Relaxed structures from a DFT study of Au on Sn's site in Zn2SnO4 (P4122)

They can include metastable forms and reference structures, such as a clean host or a free molecule. Learned potentials proposed many of the starting structures, and made any amorphous part.

A periodic cell (AuO64Sn15Zn32, charge -3), relaxed in DD-RSH-CAM:
112
Lattice="6.133 6.133 -8.6148 6.133 -6.133 -8.6148 -6.133 6.133 -8.6148" pbc="T T T"
Zn 4.743 6.146 -23.702
O 6.028 4.549 -23.606
O 4.535 3.222 -21.644
O 4.544 6.046 -21.581
Zn 6.131 4.753 -21.535
O 7.732 3.212 -21.432
Zn 4.578 7.683 -20.465
O 2.927 4.574 -19.476
O 6.244 4.583 -19.458
O 6.288 1.596 -19.407
Sn 7.597 3.088 -19.375
O 9.082 1.616 -19.284
O 2.932 7.697 -19.273
Zn 4.597 4.569 -18.289
Au 3.665 0.823 -18.098
O 1.363 3.066 -17.351
O 7.763 0.13 -17.287
O 7.789 2.959 -17.34
O 1.558 6.236 -17.267
O 1.58 9.02 -17.338
O 10.699 0.112 -17.152
Zn 6.134 1.46 -17.176
Sn 9.255 1.478 -17.24
O 4.556 6.238 -17.177
Sn 3.056 7.565 -17.221
Zn 0.26 1.415 -17.1
O 4.868 3.096 -17.108
Zn 1.529 4.56 -16.172
Zn 1.53 10.73 -16.176
Zn 7.626 4.567 -16.133
O 9.354 1.603 -15.175
Sn 4.619 3.041 -15.153
O 3.193 7.732 -15.176
Zn 4.628 0.082 -15.058
O -0.084 1.594 -15.063
O 6.07 1.604 -15.083
Sn -1.446 3.077 -15.076
Zn -1.415 6.141 -15.065
Zn 4.741 6.122 -15.071
O -0.107 7.726 -15.106
Sn -1.469 9.218 -15.068
O 6.063 -1.612 -14.957
O 9.319 -1.581 -14.964
O 3.283 1.579 -14.981
O -0.108 4.579 -14.998
O 3.177 4.573 -14.978
O 6.027 4.564 -14.985
Zn 1.628 1.559 -14.031
Zn 7.683 1.557 -14.012
Zn 1.552 7.691 -13.988
O 4.504 -2.938 -13.03
O -1.592 3.199 -13.028
O 4.542 3.238 -13.026
Zn 6.113 4.688 -12.952
O -1.583 6.031 -12.986
O 4.536 6.062 -12.978
Sn 3.065 -1.445 -12.923
Zn 6.142 -1.379 -12.929
Sn 9.179 -1.446 -12.904
O 1.581 -0.085 -12.861
O 4.554 -0.105 -12.933
O 7.73 -0.055 -12.867
Zn 0.008 4.741 -12.923
Sn 3.076 4.687 -12.931
O 1.586 6.049 -12.874
O 7.675 -2.861 -12.826
O 1.6 3.217 -12.808
O 7.737 3.176 -12.823
Zn 4.59 1.578 -11.896
Zn -1.533 7.689 -11.88
O -3.382 7.793 -11.063
O 2.938 -1.575 -10.869
O 6.192 -1.521 -10.854
O -3.162 4.413 -10.9
O 6.182 4.496 -10.887
O 2.948 4.554 -10.866
O 6.157 -4.513 -10.754
Zn 1.404 0.015 -10.773
Zn 7.532 0.004 -10.769
Sn 1.476 3.077 -10.772
Sn 7.58 3.055 -10.774
O 0.12 4.548 -10.846
Sn 7.539 -3.039 -10.705
O 0.097 1.599 -10.718
O 2.938 1.603 -10.652
O 6.211 1.577 -10.725
Zn 1.41 6.15 -10.748
Zn 4.606 -1.54 -9.685
Zn -1.492 4.497 -9.699
Zn 4.631 4.642 -9.673
O -4.813 5.992 -8.783
O 1.575 0.104 -8.654
O 1.59 2.953 -8.717
Zn -0.006 1.4 -8.601
Zn 6.129 1.41 -8.612
Sn 3.055 1.469 -8.597
O 4.512 -3.14 -8.486
O 4.543 0.115 -8.55
O -1.586 2.883 -8.501
O 4.532 2.947 -8.5
O -1.189 5.91 -8.36
Zn 1.492 4.654 -7.53
O -0.094 1.582 -6.49
O 3.183 1.612 -6.548
Sn -1.451 3.084 -6.455
O 3.187 -1.589 -6.346
O -2.963 4.51 -6.348
Zn 1.524 1.572 -5.299
Sn 3.051 -1.456 -4.298
O 1.547 -0.129 -4.271
Zn -1.56 1.56 -3.243
Zn 1.271 0.028 -2.131
